Relaxed structures from a DFT study of MoCl5 adsorbed on amorphous HfO2 with 6.7 OH per nm²

They can include metastable forms and reference structures, such as a clean host or a free molecule. Learned potentials proposed many of the starting structures, and made any amorphous part.

A slab (Cl5H14Hf28MoO63, net moment 1 μB), relaxed in r2SCAN+rVV10 with the first 49 atoms held:
111
Lattice="11.0452 0 0 -0.3012 10.8186 0 0 0 34" pbc="T T F"
H 3.936 6.808 5
O 4.146 7.473 5.655
H 0.503 1.544 6.021
H 2.618 3.776 6.006
O 1.034 0.885 6.479
O 1.971 3.436 6.627
H 6.892 8.544 6.691
O 1.544 9.102 6.869
O 9.528 8.735 7.066
Hf 3.057 7.979 7.209
H 4.377 10.627 7.22
O 2.018 6.307 7.3
O 4.565 9.685 7.311
O 6.901 8.257 7.61
Hf -0.088 9.996 7.559
O 10.165 4.413 7.75
Hf 2.333 1.742 7.914
O 4.261 1.958 7.916
Hf 1.026 4.792 7.981
H 6.879 6.044 7.958
O 9.872 0.572 8.287
O 6.962 5.309 8.578
O 7.571 2.533 8.751
Hf 8.725 8.243 8.782
O 1.72 0.124 8.932
Hf 5.617 9.168 9.042
O 1.548 3.061 9.13
Hf 8.717 4.309 9.109
O 3.958 7.954 9.117
Hf 5.618 2.347 9.356
O 9.403 6.454 9.389
O 10.53 9.066 9.431
O 5.564 0.263 9.567
Hf 8.797 1.012 9.78
O 7.66 9.826 9.836
O 0.983 5.385 9.872
O 5.046 4.194 9.951
O 6.887 7.56 9.973
O 9.74 2.813 10.215
Hf 6.206 5.764 10.69
O 1.466 8.172 10.661
Hf 0.733 10.249 10.7
Hf -0.152 6.857 10.828
Hf 0.517 3.438 10.92
O 7.726 4.499 10.956
O 4.279 2.079 11.061
O 6.846 1.814 11.203
Hf 3.387 7.977 11.179
O 5.192 9.052 11.168
O 9.992 0.18 11.233
O 1.016 1.5 11.352
O 4.187 6.139 11.358
O 10.275 5.051 11.595
O 2.807 10.186 11.57
Hf 5.178 0.302 11.668
Hf 7.393 8.706 11.749
Hf 4.021 3.947 11.794
O 9.419 8.126 11.821
O 2.049 4.069 12.146
O 6.841 6.864 12.421
O 6.721 10.449 12.536
Hf 7.409 3.15 12.604
O 5.769 4.361 12.63
O 0.455 9.919 12.727
O 0.413 6.846 12.909
Hf 10.768 1.08 12.972
O 8.825 1.775 13.236
O -0.067 3.162 13.173
O 2.997 8.109 13.261
O 4.462 0.14 13.57
O 3.801 2.783 13.646
Hf 10.259 5.131 13.581
Hf 2.262 10.091 13.744
O 8.274 4.738 13.826
H 5.56 5.383 13.821
Hf 10.17 8.628 13.765
O 7.911 8.698 13.933
O 1.515 1.263 14.086
O 6.451 1.806 14.058
Hf 1.861 3.339 14.073
Hf 7.904 0.222 14.214
O 3.197 5.243 14.18
Hf 7.557 6.675 14.313
O 9.595 10.529 14.307
Hf 1.875 6.832 14.38
O 9.571 6.833 14.616
O 5.678 5.89 14.694
O 0.774 4.982 14.836
O 0.97 8.64 14.864
Hf 4.658 1.619 14.979
O 3.029 10.783 15.625
O 6.341 10.374 15.845
O 5.503 3.429 15.881
H 6.466 3.433 15.919
Hf 4.252 5.056 15.883
O 2.953 3.225 16.03
O 2.809 6.631 16.277
H 2.511 10.786 16.434
Cl 8.434 1.63 16.478
O 7.347 6.783 16.454
H 2.531 2.965 16.856
H 6.527 6.442 16.945
H 2.787 7.259 17.003
H 7.824 7.443 16.997
O 5.169 5.852 17.491
Cl 8.707 9.277 17.52
Mo 6.746 10.599 17.555
Cl 5.047 1.205 17.699
H 4.934 6.583 18.069
Cl 5.539 8.905 18.567
Cl 7.72 0.826 19.49

A slab (Cl5H14Hf28MoO63, net moment 1 μB), relaxed in r2SCAN+rVV10 with the first 49 atoms held:
111
Lattice="11.0452 0 0 -0.3012 10.8186 0 0 0 34" pbc="T T F"
H 3.936 6.808 5
O 4.146 7.473 5.655
H 0.503 1.544 6.021
H 2.618 3.776 6.006
O 1.034 0.885 6.479
O 1.971 3.436 6.627
H 6.892 8.544 6.691
O 1.544 9.102 6.869
O 9.528 8.735 7.066
Hf 3.057 7.979 7.209
H 4.377 10.627 7.22
O 2.018 6.307 7.3
O 4.565 9.685 7.311
O 6.901 8.257 7.61
Hf -0.088 9.996 7.559
O 10.165 4.413 7.75
Hf 2.333 1.742 7.914
O 4.261 1.958 7.916
Hf 1.026 4.792 7.981
H 6.879 6.044 7.958
O 9.872 0.572 8.287
O 6.962 5.309 8.578
O 7.571 2.533 8.751
Hf 8.725 8.243 8.782
O 1.72 0.124 8.932
Hf 5.617 9.168 9.042
O 1.548 3.061 9.13
Hf 8.717 4.309 9.109
O 3.958 7.954 9.117
Hf 5.618 2.347 9.356
O 9.403 6.454 9.389
O 10.53 9.066 9.431
O 5.564 0.263 9.567
Hf 8.797 1.012 9.78
O 7.66 9.826 9.836
O 0.983 5.385 9.872
O 5.046 4.194 9.951
O 6.887 7.56 9.973
O 9.74 2.813 10.215
Hf 6.206 5.764 10.69
O 1.466 8.172 10.661
Hf 0.733 10.249 10.7
Hf -0.152 6.857 10.828
Hf 0.517 3.438 10.92
O 7.726 4.499 10.956
O 4.279 2.079 11.061
O 6.846 1.814 11.203
Hf 3.387 7.977 11.179
O 5.192 9.052 11.168
O 9.951 0.171 11.248
O 0.981 1.475 11.329
O 4.17 6.113 11.33
O 2.802 10.176 11.547
Hf 5.162 0.3 11.648
O 10.285 5.037 11.57
Hf 4.024 4.004 11.762
O 9.398 8.106 11.826
Hf 7.379 8.686 11.768
O 2.089 3.87 12.172
O 6.757 6.852 12.446
Hf 7.45 3.1 12.621
O 5.758 4.261 12.633
O 6.689 10.441 12.551
O 0.449 9.897 12.722
O 0.426 6.846 12.886
Hf 10.751 1.061 12.962
O 10.951 3.143 13.184
O 3.021 8.122 13.247
O 8.822 1.72 13.322
O 4.394 0.21 13.527
Hf 10.252 5.132 13.549
O 8.279 4.704 13.787
Hf 10.163 8.606 13.791
Hf 2.241 10.095 13.753
H 5.712 5.008 13.9
O 7.859 8.683 13.924
O 3.212 5.242 14.002
O 1.532 1.228 14.064
O 6.505 1.857 14.06
Hf 7.879 0.108 14.235
Hf 1.831 3.295 14.155
O 3.873 2.913 14.313
Hf 7.508 6.593 14.332
O 9.594 10.509 14.286
Hf 1.909 6.815 14.357
O 9.521 6.802 14.539
O 0.76 5.022 14.784
O 5.811 5.455 14.825
O 0.987 8.62 14.85
Hf 4.894 1.352 15.114
Hf 4.127 4.691 15.735
O 3.088 10.702 15.695
O 6.464 0.028 15.788
O 2.348 3.588 16.238
O 2.935 6.459 16.173
O 7.477 6.93 16.381
H 6.092 10.116 16.435
H 2.555 10.639 16.493
O 5.104 2.928 16.557
H 1.66 4.094 16.688
Cl 8.865 9.517 16.93
H 2.843 6.9 17.022
H 5.72 2.957 17.295
O 4.885 5.546 17.584
H 4.971 6.536 17.632
Cl 10.237 6.691 17.855
Mo 8.076 7.493 17.943
Cl 5.666 8.456 17.943
H 5.696 5.26 18.082
Cl 7.441 5.421 19.02
Cl 8.176 8.515 19.998

A slab (H14Hf28O63), relaxed in r2SCAN+rVV10 with the first 49 atoms held:
105
Lattice="11.0452 0 0 -0.3012 10.8186 0 0 0 30" pbc="T T F"
H 3.936 6.808 5
O 4.146 7.473 5.655
H 0.503 1.544 6.021
H 2.618 3.776 6.006
O 1.034 0.885 6.479
O 1.971 3.436 6.627
H 6.892 8.544 6.691
O 1.544 9.102 6.869
O 9.528 8.735 7.066
Hf 3.057 7.979 7.209
H 4.377 10.627 7.22
O 2.018 6.307 7.3
O 4.565 9.685 7.311
O 6.901 8.257 7.61
Hf -0.088 9.996 7.559
O 10.165 4.413 7.75
Hf 2.333 1.742 7.914
O 4.261 1.958 7.916
Hf 1.026 4.792 7.981
H 6.879 6.044 7.958
O 9.872 0.572 8.287
O 6.962 5.309 8.578
O 7.571 2.533 8.751
Hf 8.725 8.243 8.782
O 1.72 0.124 8.932
Hf 5.617 9.168 9.042
O 1.548 3.061 9.13
Hf 8.717 4.309 9.109
O 3.958 7.954 9.117
Hf 5.618 2.347 9.356
O 9.403 6.454 9.389
O 10.53 9.066 9.431
O 5.564 0.263 9.567
Hf 8.797 1.012 9.78
O 7.66 9.826 9.836
O 0.983 5.385 9.872
O 5.046 4.194 9.951
O 6.887 7.56 9.973
O 9.74 2.813 10.215
Hf 6.206 5.764 10.69
O 1.466 8.172 10.661
Hf 0.733 10.249 10.7
Hf -0.152 6.857 10.828
Hf 0.517 3.438 10.92
O 7.726 4.499 10.956
O 4.279 2.079 11.061
O 6.846 1.814 11.203
Hf 3.387 7.977 11.179
O 5.192 9.052 11.168
O 9.919 0.171 11.284
O 0.959 1.468 11.342
O 4.171 6.118 11.328
O 10.294 5.037 11.584
O 2.785 10.18 11.552
Hf 5.166 0.312 11.66
Hf 7.388 8.714 11.747
Hf 4.03 4 11.773
O 9.403 8.098 11.82
O 2.092 3.863 12.166
O 6.774 6.87 12.445
O 6.684 10.445 12.514
Hf 7.477 3.106 12.6
O 5.787 4.299 12.587
O 0.434 9.899 12.731
O 0.407 6.849 12.907
Hf 10.752 1.056 13.001
O -0.07 3.151 13.208
O 3.021 8.114 13.247
O 8.853 1.757 13.352
O 4.413 0.141 13.541
Hf 10.262 5.133 13.568
O 8.292 4.729 13.78
H 5.785 4.935 13.825
Hf 10.157 8.605 13.775
Hf 2.245 10.096 13.758
O 6.465 1.897 13.932
O 7.884 8.705 13.901
O 3.232 5.221 13.987
O 1.544 1.216 14.081
Hf 7.85 0.144 14.21
Hf 1.888 3.287 14.164
O 3.901 2.876 14.311
Hf 7.479 6.632 14.296
Hf 1.929 6.8 14.356
O 9.598 10.493 14.402
O 9.492 6.818 14.621
O 0.777 5.031 14.81
O 5.875 5.389 14.766
O 0.983 8.603 14.863
Hf 5.016 1.246 15.14
O 6.56 0.039 15.707
Hf 4.21 4.664 15.715
O 3.079 10.682 15.711
O 2.936 6.423 16.182
O 6.74 7.415 16.195
O 2.382 3.628 16.257
H 6.519 8.353 16.297
H 2.452 10.776 16.434
O 5.103 2.856 16.56
H 1.706 4.229 16.592
H 6.101 6.79 16.723
H 3.187 7.021 16.887
H 5.775 2.993 17.232
O 5.27 5.632 17.276
H 4.999 5.694 18.193
